Relaxed structures from a DFT study of Sc in place of Al paired with Sc in place of Al at the 180° domain wall on (21-30) in wurtzite AlN

They can include metastable forms and reference structures, such as a clean host or a free molecule. Learned potentials proposed many of the starting structures, and made any amorphous part.

The defect with the wall at one place (Al160N162Sc2), relaxed in r2SCAN+rVV10:
324
Lattice="14.9181 0 0 0 8.2116 0 -0.0002 2.931 27.5021" pbc="T T T"
N 2.643 0.24 0.374
N 7.612 0.24 0.376
N 12.585 0.241 0.376
Al 4.557 0.251 0.38
Al 9.526 0.251 0.381
Al 14.499 0.252 0.38
N 0.155 1.981 0.711
Al 2.07 1.969 0.715
N 5.127 1.982 0.713
Al 7.041 1.97 0.717
N 10.097 1.982 0.714
Al 12.011 1.97 0.716
N 2.639 5.526 1.394
Al 4.559 5.528 1.403
N 7.609 5.526 1.397
Al 9.528 5.528 1.404
N 12.582 5.527 1.395
Al 14.502 5.529 1.401
N 0.169 7.277 1.701
Al 2.055 7.271 1.697
N 5.142 7.277 1.708
Al 7.027 7.271 1.701
N 10.111 7.277 1.709
Al 11.997 7.271 1.698
N 2.653 2.589 2.384
Al 4.543 2.587 2.381
N 7.624 2.589 2.387
Al 9.513 2.587 2.382
N 12.596 2.59 2.384
Al 14.487 2.587 2.376
N 0.167 4.338 2.717
Al 2.058 4.344 2.715
N 5.14 4.339 2.725
Al 7.03 4.345 2.72
N 10.11 4.34 2.725
Al 12.001 4.345 2.716
N 2.65 7.866 3.392
Al 4.546 7.867 3.401
N 7.62 7.865 3.398
Al 9.515 7.867 3.402
N 12.592 7.866 3.393
Al 14.488 7.868 3.389
N 0.163 1.411 3.727
Al 2.06 1.41 3.733
N 5.136 1.413 3.736
Al 7.032 1.411 3.738
N 10.107 1.413 3.736
Al 12.004 1.411 3.734
N 2.651 4.928 4.41
Al 4.546 4.929 4.416
N 7.622 4.929 4.415
Al 9.517 4.929 4.417
N 12.594 4.93 4.41
Al 14.491 4.928 4.405
N 0.164 6.687 4.725
Al 2.063 6.689 4.739
N 5.138 6.688 4.748
Al 7.035 6.69 4.75
Al 12.003 6.689 4.742
N 10.106 6.689 4.75
N 2.651 1.997 5.423
Al 4.548 1.996 5.428
N 7.623 1.999 5.429
Al 9.519 1.998 5.428
N 12.595 1.999 5.424
Al 14.493 1.996 5.417
N 0.165 3.752 5.749
Al 2.062 3.754 5.759
N 5.137 3.755 5.766
Al 7.033 3.757 5.767
N 10.109 3.756 5.768
Al 12.006 3.757 5.762
N 2.655 7.275 6.431
Al 4.552 7.275 6.442
N 7.623 7.277 6.445
Al 9.52 7.277 6.446
N 12.591 7.278 6.433
Al 14.49 7.276 6.408
N 0.164 0.816 6.761
Al 2.062 0.82 6.77
N 5.139 0.824 6.78
Al 7.033 0.825 6.779
N 10.107 0.826 6.781
Al 12.002 0.825 6.772
Al 14.496 4.338 7.436
N 2.652 4.338 7.452
Al 4.549 4.342 7.457
N 7.624 4.341 7.459
Al 9.519 4.343 7.458
N 12.596 4.342 7.453
N 0.167 6.103 7.736
Al 2.063 6.098 7.775
N 5.142 6.1 7.795
Al 7.035 6.099 7.794
N 10.107 6.101 7.8
Al 12.002 6.1 7.782
N 2.659 1.406 8.462
Al 4.549 1.407 8.476
N 7.627 1.415 8.472
Al 9.516 1.411 8.476
N 12.596 1.413 8.465
Al 14.489 1.393 8.454
N 0.171 3.136 8.766
Al 2.061 3.158 8.803
N 5.145 3.163 8.809
Al 7.033 3.168 8.815
N 10.11 3.168 8.814
Al 11.999 3.167 8.806
Al 14.492 6.698 9.416
N 2.672 6.691 9.465
Al 4.552 6.696 9.491
N 7.632 6.687 9.491
Al 9.516 6.695 9.499
N 12.603 6.698 9.472
N 0.157 8.434 9.791
Al 2.08 8.432 9.788
N 5.132 8.442 9.806
Al 7.051 8.439 9.798
N 10.091 8.441 9.802
Al 12.012 8.444 9.792
Al 14.499 3.76 10.42
N 2.659 3.752 10.472
Al 4.568 3.779 10.482
N 7.616 3.776 10.486
Al 9.531 3.789 10.488
N 12.584 3.777 10.473
N 0.201 5.467 10.628
Al 2.097 5.489 10.78
N 5.133 5.516 10.823
Al 7.043 5.506 10.823
N 10.116 5.521 10.835
Al 12.025 5.511 10.802
N 2.172 9.036 11.569
Al 5.234 9.046 11.585
N 7.149 9.037 11.58
Al 0.258 9.088 11.561
Al 10.188 9.059 11.577
N 12.093 9.06 11.566
Al 2.753 2.553 11.916
N 4.67 2.569 11.921
Al 7.709 2.561 11.921
N 9.617 2.575 11.92
Al 12.687 2.571 11.915
N 14.604 2.594 11.882
Sc 0.091 6.123 12.538
N 2.217 6.097 12.564
Al 5.223 6.115 12.605
N 7.151 6.113 12.601
Al 10.22 6.125 12.61
N 12.183 6.132 12.593
Al 2.756 7.854 12.903
N 4.648 7.869 12.921
Al 7.733 7.857 12.908
N 9.624 7.867 12.918
Al 12.665 7.93 12.931
N 14.531 8.055 12.957
Al 0.267 3.124 13.579
N 2.162 3.165 13.592
Al 5.253 3.173 13.593
N 7.143 3.179 13.599
Al 10.192 3.164 13.595
N 12.07 3.152 13.593
N 14.487 4.784 13.927
Al 2.778 4.926 13.91
N 4.667 4.922 13.93
Al 7.732 4.939 13.933
N 9.641 4.939 13.942
Al 12.64 4.897 13.948
Al 0.262 8.52 14.643
N 2.165 8.451 14.612
Al 5.248 8.457 14.615
N 7.144 8.451 14.61
Al 10.185 8.463 14.627
N 12.068 8.47 14.629
Al 2.756 2 14.958
N 4.656 2.004 14.956
Al 7.715 2.001 14.959
N 9.603 2.007 14.962
Al 12.687 2.009 14.97
N 14.587 2.037 14.991
N 2.28 5.51 15.631
Al 5.229 5.514 15.635
N 7.135 5.514 15.632
Sc 0.21 5.501 15.689
Al 10.215 5.521 15.652
N 12.131 5.52 15.663
Al 2.777 7.288 15.971
N 4.671 7.289 15.972
Al 7.715 7.275 15.973
N 9.617 7.277 15.98
Al 12.66 7.319 15.991
N 14.536 7.428 16.011
Al 0.256 2.556 16.701
N 2.162 2.58 16.658
Al 5.243 2.579 16.655
N 7.136 2.583 16.654
Al 10.192 2.58 16.658
N 12.083 2.572 16.664
Al 2.78 4.333 17.004
N 4.67 4.336 17.002
Al 7.718 4.346 16.991
N 9.62 4.347 16.997
Al 12.661 4.319 17.044
N 14.531 4.238 17.158
Al 0.259 7.883 17.705
N 2.161 7.859 17.669
Al 5.241 7.863 17.672
N 7.136 7.862 17.67
Al 10.193 7.865 17.682
N 12.084 7.866 17.694
Al 2.751 9.62 18.015
N 4.648 9.621 18.011
Al 7.717 9.623 18.013
N 9.61 9.625 18.017
Al 12.688 9.621 18.027
N 14.585 9.614 18.061
N 2.162 4.925 18.693
Al 5.243 4.928 18.692
N 7.137 4.93 18.689
Al 10.192 4.932 18.701
N 12.081 4.932 18.72
Al 0.26 4.91 18.758
Al 2.75 6.687 19.026
N 4.648 6.688 19.024
Al 7.717 6.691 19.029
N 9.609 6.692 19.034
Al 12.685 6.688 19.037
N 14.589 6.681 19.04
Al 0.26 10.212 19.735
N 2.16 10.208 19.71
Al 5.233 10.207 19.706
N 7.129 10.207 19.705
Al 10.203 10.209 19.71
N 12.099 10.212 19.717
Al 2.752 3.754 20.05
N 4.648 3.756 20.044
Al 7.717 3.755 20.045
N 9.611 3.754 20.05
N 14.587 3.748 20.101
Al 12.69 3.756 20.063
Al 0.26 7.275 20.732
N 2.159 7.274 20.72
Al 5.233 7.276 20.719
N 7.129 7.277 20.721
Al 10.205 7.277 20.724
N 12.103 7.277 20.73
Al 2.748 9.033 21.062
N 4.644 9.034 21.059
Al 7.719 9.035 21.059
N 9.616 9.035 21.062
Al 12.692 9.035 21.067
N 14.59 9.03 21.077
N 2.162 4.343 21.742
Al 5.234 4.342 21.737
N 7.13 4.343 21.736
Al 10.203 4.343 21.741
Al 0.265 4.342 21.769
N 12.099 4.345 21.75
Al 2.749 6.102 22.075
N 4.646 6.102 22.072
Al 7.719 6.102 22.073
N 9.616 6.102 22.075
Al 12.692 6.102 22.081
N 14.591 6.102 22.085
Al 0.261 9.62 22.765
N 2.16 9.622 22.755
Al 5.234 9.62 22.753
N 7.131 9.622 22.752
Al 10.205 9.622 22.756
N 12.103 9.623 22.759
Al 2.752 3.169 23.09
N 4.647 3.169 23.089
Al 7.721 3.17 23.086
N 9.616 3.17 23.091
Al 12.694 3.17 23.095
N 14.59 3.166 23.108
Al 0.263 6.69 23.772
N 2.161 6.687 23.767
Al 5.236 6.689 23.763
N 7.132 6.687 23.765
Al 10.207 6.689 23.766
N 12.104 6.688 23.771
Al 2.752 8.444 24.102
N 4.647 8.445 24.105
Al 7.723 8.444 24.1
N 9.618 8.446 24.107
Al 12.695 8.444 24.105
N 14.592 8.445 24.114
Al 0.266 3.754 24.795
N 2.157 3.76 24.781
Al 5.238 3.754 24.784
N 7.128 3.76 24.778
Al 10.208 3.755 24.786
N 12.099 3.76 24.784
Al 2.754 5.512 25.122
N 4.644 5.51 25.115
Al 7.725 5.513 25.12
N 9.614 5.511 25.117
Al 12.697 5.512 25.124
N 14.588 5.51 25.12
Al 0.269 9.04 25.807
N 2.155 9.034 25.795
Al 5.242 9.039 25.802
N 7.127 9.034 25.793
Al 10.212 9.04 25.803
N 12.097 9.034 25.797
Al 2.74 10.782 26.1
N 4.659 10.784 26.106
Al 7.71 10.783 26.099
N 9.628 10.784 26.108
Al 12.682 10.782 26.102
N 14.602 10.783 26.111
Al 0.255 6.131 26.787
N 2.169 6.118 26.788
Al 5.227 6.129 26.785
N 7.141 6.117 26.788
Al 10.197 6.13 26.786
N 12.111 6.118 26.79
Al 2.742 7.848 27.122
Al 7.712 7.848 27.122
Al 12.684 7.848 27.122
N 4.656 7.859 27.127
N 9.626 7.86 27.128
N 14.598 7.858 27.127

The defect with the wall at one place (Al160N162Sc2), relaxed in r2SCAN+rVV10:
324
Lattice="14.9181 0 0 0 8.2116 0 -0.0002 2.931 27.5021" pbc="T T T"
N 2.643 0.241 0.374
N 7.612 0.24 0.375
N 12.585 0.242 0.376
Al 4.557 0.252 0.38
Al 9.526 0.252 0.38
Al 14.499 0.252 0.38
N 0.155 1.981 0.712
Al 2.07 1.969 0.716
N 5.127 1.982 0.714
Al 7.041 1.97 0.717
N 10.097 1.982 0.714
Al 12.011 1.97 0.716
N 2.639 5.527 1.395
Al 4.558 5.529 1.404
N 7.609 5.526 1.397
Al 9.528 5.529 1.404
N 12.582 5.527 1.395
Al 14.502 5.529 1.401
N 0.169 7.277 1.7
Al 2.055 7.272 1.696
N 5.142 7.277 1.708
Al 7.026 7.272 1.7
N 10.111 7.278 1.708
Al 11.997 7.272 1.697
N 2.653 2.589 2.384
Al 4.542 2.587 2.382
N 7.624 2.589 2.387
Al 9.513 2.587 2.381
N 12.596 2.59 2.384
Al 14.487 2.587 2.377
N 0.167 4.338 2.717
Al 2.058 4.344 2.716
N 5.139 4.34 2.725
Al 7.029 4.345 2.72
N 10.11 4.34 2.725
Al 12.001 4.345 2.716
N 2.65 7.867 3.391
Al 4.545 7.867 3.401
N 7.62 7.866 3.397
Al 9.515 7.868 3.401
N 12.591 7.867 3.391
Al 14.488 7.869 3.388
N 0.162 1.412 3.728
Al 2.06 1.411 3.734
N 5.135 1.413 3.737
Al 7.031 1.412 3.739
N 10.106 1.414 3.736
Al 12.003 1.412 3.734
N 2.65 4.928 4.41
Al 4.546 4.929 4.417
N 7.621 4.929 4.415
Al 9.516 4.929 4.417
N 12.593 4.93 4.41
Al 14.491 4.928 4.406
N 0.164 6.688 4.723
Al 2.062 6.689 4.738
N 5.137 6.689 4.746
Al 7.034 6.69 4.748
N 10.105 6.689 4.747
Al 12.003 6.69 4.739
N 2.65 1.997 5.425
Al 4.547 1.998 5.429
N 7.622 1.999 5.43
Al 9.518 1.999 5.427
N 12.594 1.999 5.423
Al 14.493 1.997 5.418
N 0.164 3.753 5.751
Al 2.061 3.756 5.761
N 5.136 3.756 5.768
Al 7.032 3.758 5.768
N 10.109 3.757 5.767
Al 12.006 3.757 5.762
N 2.655 7.276 6.427
Al 4.55 7.275 6.439
N 7.623 7.277 6.441
Al 9.518 7.277 6.441
N 12.591 7.278 6.428
Al 14.489 7.277 6.404
N 0.164 0.814 6.761
Al 2.063 0.819 6.774
N 5.137 0.822 6.781
Al 7.033 0.824 6.782
N 10.106 0.825 6.779
Al 12.003 0.824 6.771
Al 14.498 4.34 7.441
N 2.65 4.342 7.455
Al 4.549 4.343 7.462
N 7.624 4.344 7.46
Al 9.52 4.344 7.459
N 12.596 4.345 7.455
N 0.166 6.107 7.734
Al 2.062 6.105 7.775
N 5.141 6.104 7.792
Al 7.035 6.104 7.793
N 10.107 6.104 7.795
Al 12.002 6.104 7.778
Al 14.49 1.395 8.448
N 2.651 1.4 8.467
Al 4.548 1.408 8.473
N 7.623 1.409 8.475
Al 9.517 1.413 8.47
N 12.592 1.408 8.461
N 0.165 3.139 8.77
Al 2.062 3.158 8.797
N 5.14 3.166 8.812
Al 7.033 3.167 8.809
N 10.107 3.171 8.815
Al 12.003 3.167 8.801
Al 14.492 6.693 9.412
N 2.667 6.7 9.462
Al 4.553 6.692 9.487
N 7.63 6.692 9.488
Al 9.519 6.69 9.492
N 12.599 6.7 9.467
N 0.159 8.44 9.822
Al 2.058 8.443 9.83
N 5.146 8.446 9.829
Al 7.034 8.447 9.833
N 10.105 8.446 9.822
Al 11.993 8.451 9.815
N 2.674 3.74 10.49
Al 14.491 3.738 10.454
Al 4.555 3.757 10.512
N 7.628 3.76 10.503
Al 9.512 3.77 10.511
N 12.6 3.759 10.498
N 0.199 5.458 10.62
Al 2.101 5.493 10.77
N 5.128 5.51 10.816
Al 7.044 5.508 10.813
N 10.112 5.515 10.826
Al 12.027 5.513 10.793
N 2.649 9.045 11.499
N 7.619 9.048 11.504
Al 4.563 9.062 11.503
Al 9.531 9.065 11.496
N 12.552 9.072 11.479
Al 14.47 9.108 11.477
N 0.17 2.599 11.806
Al 2.08 2.568 11.825
N 5.141 2.581 11.846
Al 7.055 2.572 11.838
N 10.077 2.592 11.841
Al 11.989 2.587 11.833
Sc 0.101 6.127 12.528
N 2.217 6.092 12.557
Al 5.226 6.117 12.596
N 7.148 6.106 12.593
Al 10.221 6.126 12.601
N 12.176 6.127 12.585
Al 2.746 7.832 12.938
Al 7.718 7.835 12.938
N 4.666 7.853 12.942
N 9.642 7.853 12.937
Al 12.649 7.91 12.957
N 14.546 8.035 12.986
Al 0.251 3.126 13.612
N 2.174 3.167 13.613
Al 5.243 3.179 13.626
N 7.165 3.181 13.619
Al 10.166 3.172 13.631
N 12.07 3.155 13.625
N 14.483 4.785 13.917
Al 2.782 4.916 13.904
N 4.667 4.924 13.927
Al 7.734 4.934 13.928
N 9.637 4.946 13.94
Al 12.641 4.891 13.941
Al 0.267 8.518 14.648
N 2.163 8.453 14.62
Al 5.251 8.455 14.61
N 7.142 8.452 14.614
Al 10.188 8.46 14.623
N 12.065 8.474 14.634
Al 2.761 2.002 14.953
N 4.655 1.999 14.958
Al 7.717 2 14.956
N 9.597 1.999 14.967
Al 12.688 2.011 14.97
N 14.582 2.03 14.999
N 2.281 5.512 15.627
Al 5.229 5.518 15.634
N 7.136 5.516 15.629
Sc 0.21 5.504 15.682
Al 10.217 5.525 15.651
N 12.134 5.523 15.659
Al 2.78 7.286 15.977
N 4.673 7.29 15.975
Al 7.718 7.274 15.977
N 9.618 7.279 15.983
Al 12.663 7.319 15.995
N 14.538 7.429 16.017
Al 0.259 2.556 16.706
N 2.164 2.578 16.658
Al 5.244 2.578 16.659
N 7.136 2.581 16.655
Al 10.194 2.579 16.662
N 12.084 2.571 16.668
Al 2.779 4.333 17.001
N 4.671 4.336 17
Al 7.718 4.346 16.988
N 9.621 4.347 16.994
Al 12.662 4.319 17.042
N 14.533 4.241 17.154
Al 0.26 7.882 17.709
N 2.162 7.859 17.672
Al 5.242 7.863 17.673
N 7.137 7.862 17.672
Al 10.194 7.865 17.684
N 12.084 7.867 17.696
Al 2.752 9.62 18.016
N 4.649 9.62 18.013
Al 7.718 9.623 18.014
N 9.61 9.624 18.019
Al 12.689 9.622 18.03
N 14.586 9.615 18.064
N 2.163 4.925 18.692
Al 5.243 4.928 18.691
N 7.138 4.929 18.688
Al 10.192 4.931 18.7
N 12.082 4.932 18.718
Al 0.262 4.91 18.756
Al 2.751 6.686 19.028
N 4.649 6.687 19.025
Al 7.718 6.69 19.03
N 9.61 6.691 19.035
Al 12.686 6.688 19.038
N 14.589 6.681 19.042
Al 0.261 10.212 19.737
N 2.161 10.208 19.711
Al 5.234 10.207 19.707
N 7.129 10.207 19.706
Al 10.204 10.209 19.712
N 12.1 10.211 19.719
Al 2.753 3.754 20.049
N 4.649 3.756 20.044
Al 7.718 3.755 20.044
N 9.611 3.754 20.049
N 14.587 3.749 20.101
Al 12.69 3.756 20.063
Al 0.261 7.275 20.734
N 2.16 7.274 20.721
Al 5.234 7.275 20.72
N 7.129 7.276 20.721
Al 10.206 7.276 20.725
N 12.103 7.277 20.731
Al 2.749 9.033 21.063
N 4.645 9.034 21.06
Al 7.72 9.035 21.06
N 9.616 9.035 21.063
Al 12.693 9.035 21.069
N 14.591 9.03 21.078
N 2.163 4.343 21.742
Al 5.235 4.342 21.737
N 7.131 4.343 21.735
Al 10.204 4.343 21.74
N 12.099 4.345 21.75
Al 0.265 4.342 21.768
Al 2.75 6.102 22.076
N 4.646 6.102 22.073
Al 7.72 6.102 22.073
N 9.616 6.102 22.076
Al 12.693 6.102 22.082
N 14.591 6.102 22.086
Al 0.261 9.62 22.766
N 2.161 9.622 22.756
Al 5.234 9.62 22.753
N 7.132 9.622 22.753
Al 10.205 9.622 22.756
N 12.104 9.623 22.76
Al 2.753 3.169 23.09
N 4.648 3.169 23.088
Al 7.721 3.17 23.085
N 9.616 3.17 23.091
Al 12.694 3.17 23.095
N 14.591 3.166 23.108
Al 0.263 6.69 23.773
N 2.161 6.687 23.768
Al 5.236 6.689 23.764
N 7.132 6.687 23.765
Al 10.207 6.689 23.766
N 12.104 6.688 23.771
Al 2.752 8.444 24.103
N 4.648 8.445 24.105
Al 7.723 8.444 24.1
N 9.619 8.446 24.107
Al 12.696 8.444 24.105
N 14.592 8.445 24.114
Al 0.266 3.754 24.795
N 2.158 3.76 24.78
Al 5.239 3.754 24.784
N 7.129 3.76 24.777
Al 10.209 3.755 24.785
N 12.099 3.76 24.784
Al 2.755 5.512 25.122
N 4.644 5.51 25.116
Al 7.725 5.513 25.12
N 9.614 5.511 25.117
Al 12.698 5.512 25.124
N 14.588 5.51 25.121
Al 0.269 9.04 25.807
N 2.155 9.034 25.795
Al 5.242 9.039 25.802
N 7.127 9.034 25.794
Al 10.212 9.04 25.803
N 12.098 9.034 25.797
Al 2.74 10.782 26.1
N 4.66 10.784 26.106
Al 7.709 10.783 26.099
N 9.628 10.785 26.107
Al 12.682 10.782 26.101
N 14.602 10.783 26.111
Al 0.255 6.131 26.788
N 2.17 6.118 26.789
Al 5.227 6.13 26.786
N 7.141 6.117 26.789
Al 10.197 6.13 26.786
N 12.111 6.118 26.79
Al 2.742 7.848 27.122
Al 7.712 7.848 27.122
Al 12.684 7.848 27.122
N 4.656 7.859 27.127
N 9.625 7.86 27.128
N 14.598 7.858 27.128

The defect with the wall at one place (Al160N162Sc2), relaxed in r2SCAN+rVV10:
324
Lattice="14.9181 0 0 0 8.2116 0 -0.0002 2.931 27.5021" pbc="T T T"
N 2.643 0.241 0.374
N 7.612 0.24 0.374
N 12.584 0.241 0.376
Al 4.556 0.252 0.38
Al 9.525 0.252 0.38
Al 14.498 0.253 0.381
N 0.154 1.982 0.713
Al 2.069 1.97 0.716
N 5.127 1.983 0.713
Al 7.041 1.97 0.717
N 10.096 1.982 0.714
Al 12.011 1.97 0.717
N 2.638 5.527 1.394
Al 4.558 5.529 1.403
N 7.609 5.527 1.395
Al 9.528 5.529 1.403
N 12.581 5.527 1.395
Al 14.501 5.529 1.401
N 0.168 7.277 1.702
Al 2.054 7.272 1.697
N 5.141 7.278 1.707
Al 7.026 7.272 1.7
N 10.11 7.278 1.708
Al 11.996 7.272 1.698
N 2.652 2.59 2.384
Al 4.541 2.588 2.381
N 7.623 2.59 2.386
Al 9.512 2.588 2.382
N 12.595 2.59 2.385
Al 14.485 2.588 2.378
N 0.166 4.339 2.717
Al 2.057 4.345 2.715
N 5.139 4.34 2.724
Al 7.029 4.346 2.718
N 10.109 4.34 2.724
Al 12 4.345 2.717
N 2.649 7.868 3.391
Al 4.544 7.869 3.4
N 7.619 7.867 3.396
Al 9.514 7.868 3.401
N 12.59 7.867 3.393
Al 14.487 7.869 3.39
N 0.161 1.412 3.729
Al 2.058 1.411 3.734
N 5.134 1.414 3.736
Al 7.031 1.412 3.738
N 10.105 1.414 3.737
Al 12.002 1.412 3.736
N 2.649 4.931 4.409
Al 4.544 4.931 4.415
N 7.62 4.93 4.414
Al 9.515 4.93 4.416
N 12.592 4.93 4.411
Al 14.489 4.929 4.406
N 0.162 6.688 4.726
Al 2.061 6.691 4.738
N 5.136 6.69 4.746
Al 7.033 6.691 4.748
N 10.104 6.69 4.747
Al 12.001 6.69 4.742
N 2.649 1.999 5.424
Al 4.546 1.999 5.427
N 7.621 2 5.429
Al 9.517 1.999 5.429
N 12.592 1.998 5.427
Al 14.49 1.997 5.419
N 0.162 3.754 5.749
Al 2.059 3.758 5.758
N 5.135 3.757 5.764
Al 7.031 3.758 5.765
N 10.107 3.757 5.766
Al 12.004 3.757 5.762
N 2.653 7.279 6.428
Al 4.548 7.278 6.437
N 7.621 7.278 6.441
Al 9.517 7.278 6.44
N 12.588 7.277 6.434
Al 14.486 7.278 6.408
N 0.161 0.816 6.763
Al 2.06 0.822 6.773
N 5.136 0.825 6.78
Al 7.033 0.826 6.781
N 10.105 0.825 6.781
Al 12.001 0.823 6.777
Al 14.493 4.34 7.438
N 2.649 4.346 7.451
Al 4.547 4.345 7.455
N 7.622 4.345 7.456
Al 9.518 4.344 7.457
N 12.593 4.344 7.455
N 0.164 6.106 7.737
Al 2.061 6.107 7.776
N 5.14 6.103 7.788
Al 7.034 6.103 7.793
N 10.103 6.104 7.794
Al 11.999 6.103 7.787
N 2.651 1.409 8.466
Al 4.548 1.413 8.472
N 7.622 1.413 8.475
Al 9.519 1.411 8.476
N 12.589 1.407 8.471
Al 14.489 1.396 8.454
N 0.163 3.143 8.768
Al 2.059 3.166 8.795
N 5.139 3.173 8.806
Al 7.032 3.173 8.806
N 10.104 3.172 8.81
Al 11.999 3.169 8.804
Al 14.49 6.691 9.414
N 2.669 6.702 9.461
Al 4.558 6.699 9.476
N 7.613 6.689 9.49
Al 9.51 6.691 9.486
N 12.591 6.688 9.48
N 0.16 8.44 9.822
Al 2.063 8.448 9.819
Al 7.032 8.449 9.824
N 10.1 8.448 9.832
Al 11.998 8.445 9.823
N 5.14 8.455 9.827
Al 14.488 3.74 10.449
N 2.677 3.752 10.486
Al 4.559 3.754 10.504
N 7.615 3.764 10.502
Al 9.505 3.759 10.505
N 12.592 3.758 10.499
N 0.223 5.462 10.637
Al 2.086 5.505 10.782
N 5.126 5.522 10.844
N 10.096 5.513 10.834
Al 11.984 5.513 10.836
Al 7.026 5.519 10.854
N 2.674 9.045 11.509
Al 4.555 9.049 11.524
N 7.615 9.034 11.523
Al 9.5 9.044 11.529
N 12.593 9.04 11.519
Al 14.483 9.086 11.509
N 0.167 2.601 11.794
Al 2.083 2.581 11.813
N 5.132 2.582 11.84
Al 7.049 2.576 11.832
N 10.076 2.58 11.834
Al 11.998 2.576 11.829
N 2.562 6.121 12.515
Al 4.531 6.139 12.509
N 7.618 6.116 12.523
Al 9.543 6.132 12.52
N 12.494 6.114 12.529
Sc 14.607 6.143 12.47
Al 7.04 7.846 12.858
Al 2.096 7.909 12.874
N 5.112 7.863 12.865
N 10.075 7.877 12.864
Al 11.988 7.865 12.86
N 0.201 8.05 12.901
Al 0.252 3.12 13.602
N 12.079 3.148 13.617
N 2.17 3.157 13.611
Al 5.236 3.191 13.616
N 7.149 3.176 13.614
Al 10.176 3.174 13.621
N 14.521 4.779 13.931
N 4.656 4.925 13.933
Al 12.636 4.881 13.944
Al 2.75 4.89 13.953
Al 7.719 4.909 13.961
N 9.639 4.921 13.964
Al 5.226 8.467 14.649
N 7.144 8.456 14.636
Al 10.176 8.465 14.648
N 12.089 8.467 14.638
Al 0.282 8.529 14.687
N 2.208 8.464 14.67
Al 7.719 1.993 14.948
Al 2.77 2.005 14.963
N 4.655 2.013 14.958
N 9.597 2 14.961
Al 12.691 1.994 14.957
N 14.58 2.028 14.992
N 2.27 5.514 15.644
Al 5.228 5.519 15.626
N 7.125 5.518 15.631
Al 10.227 5.521 15.639
Sc 0.204 5.507 15.689
N 12.143 5.521 15.655
Al 2.787 7.284 15.989
N 4.67 7.284 15.983
Al 7.719 7.274 15.968
N 9.616 7.271 15.979
Al 12.669 7.319 15.983
N 14.541 7.431 16.02
Al 0.256 2.558 16.705
N 2.162 2.584 16.663
Al 5.249 2.586 16.66
N 7.14 2.584 16.652
Al 10.196 2.581 16.657
N 12.086 2.567 16.659
Al 2.778 4.333 17.015
N 4.668 4.34 17
Al 7.722 4.346 16.989
N 9.625 4.349 16.993
Al 12.662 4.314 17.039
N 14.532 4.237 17.158
Al 0.263 7.882 17.716
N 2.164 7.857 17.682
Al 5.248 7.862 17.679
N 7.14 7.861 17.671
Al 10.196 7.862 17.681
N 12.087 7.862 17.691
Al 2.752 9.62 18.018
N 4.65 9.621 18.01
Al 7.72 9.622 18.009
N 9.613 9.623 18.014
Al 12.688 9.618 18.024
N 14.587 9.614 18.062
N 2.162 4.926 18.7
Al 5.245 4.929 18.691
N 7.14 4.93 18.687
Al 10.194 4.93 18.698
N 12.083 4.93 18.716
Al 0.26 4.908 18.759
Al 2.752 6.686 19.035
N 4.65 6.688 19.028
Al 7.72 6.69 19.029
N 9.612 6.69 19.034
Al 12.686 6.686 19.035
N 14.589 6.679 19.044
Al 0.261 10.211 19.737
N 2.162 10.208 19.713
Al 5.235 10.207 19.706
N 7.131 10.207 19.704
Al 10.204 10.208 19.708
N 12.101 10.209 19.715
N 4.65 3.756 20.044
Al 7.719 3.754 20.043
N 9.612 3.753 20.048
N 14.587 3.747 20.103
Al 2.754 3.754 20.054
Al 12.69 3.754 20.061
Al 0.261 7.274 20.736
N 2.16 7.274 20.726
Al 5.235 7.275 20.722
N 7.131 7.276 20.721
Al 10.207 7.276 20.724
N 12.104 7.276 20.729
Al 2.749 9.033 21.064
N 4.646 9.034 21.059
Al 7.721 9.034 21.058
N 9.617 9.034 21.061
Al 12.693 9.034 21.067
N 14.591 9.029 21.078
N 2.163 4.343 21.745
Al 5.236 4.342 21.737
N 7.131 4.343 21.734
Al 10.204 4.341 21.739
N 12.1 4.343 21.749
Al 0.265 4.341 21.77
Al 2.75 6.101 22.079
N 4.647 6.101 22.074
Al 7.721 6.101 22.073
N 9.617 6.101 22.075
Al 12.692 6.101 22.081
N 14.591 6.101 22.087
Al 0.261 9.62 22.767
N 2.161 9.622 22.757
Al 5.235 9.62 22.753
N 7.132 9.621 22.751
Al 10.206 9.621 22.755
N 12.104 9.622 22.758
Al 2.753 3.168 23.091
N 4.648 3.169 23.089
Al 7.722 3.17 23.085
N 9.616 3.169 23.09
Al 12.694 3.169 23.094
N 14.591 3.165 23.109
Al 0.263 6.69 23.774
N 2.161 6.687 23.77
Al 5.236 6.688 23.764
N 7.133 6.686 23.765
Al 10.207 6.688 23.765
N 12.104 6.687 23.771
Al 2.752 8.443 24.103
N 4.648 8.445 24.105
Al 7.723 8.444 24.099
N 9.619 8.445 24.106
Al 12.695 8.444 24.105
N 14.592 8.444 24.114
Al 0.266 3.754 24.796
N 2.157 3.76 24.782
Al 5.239 3.754 24.784
N 7.129 3.76 24.777
Al 10.209 3.754 24.785
N 12.099 3.76 24.783
Al 2.754 5.512 25.123
N 4.644 5.51 25.116
Al 7.725 5.512 25.12
N 9.614 5.51 25.116
Al 12.697 5.512 25.125
N 14.588 5.509 25.122
Al 0.268 9.04 25.807
N 2.155 9.034 25.796
Al 5.242 9.04 25.802
N 7.127 9.034 25.793
Al 10.212 9.04 25.802
N 12.097 9.034 25.796
Al 2.74 10.782 26.1
N 4.659 10.784 26.106
Al 7.709 10.783 26.098
N 9.628 10.784 26.107
Al 12.681 10.782 26.102
N 14.601 10.783 26.112
Al 0.254 6.13 26.788
N 2.169 6.118 26.79
Al 5.227 6.13 26.785
N 7.141 6.117 26.788
Al 10.197 6.13 26.786
N 12.111 6.118 26.791
Al 2.741 7.848 27.122
Al 7.712 7.848 27.121
Al 12.684 7.848 27.123
N 4.655 7.86 27.127
N 9.625 7.86 27.127
N 14.598 7.858 27.128
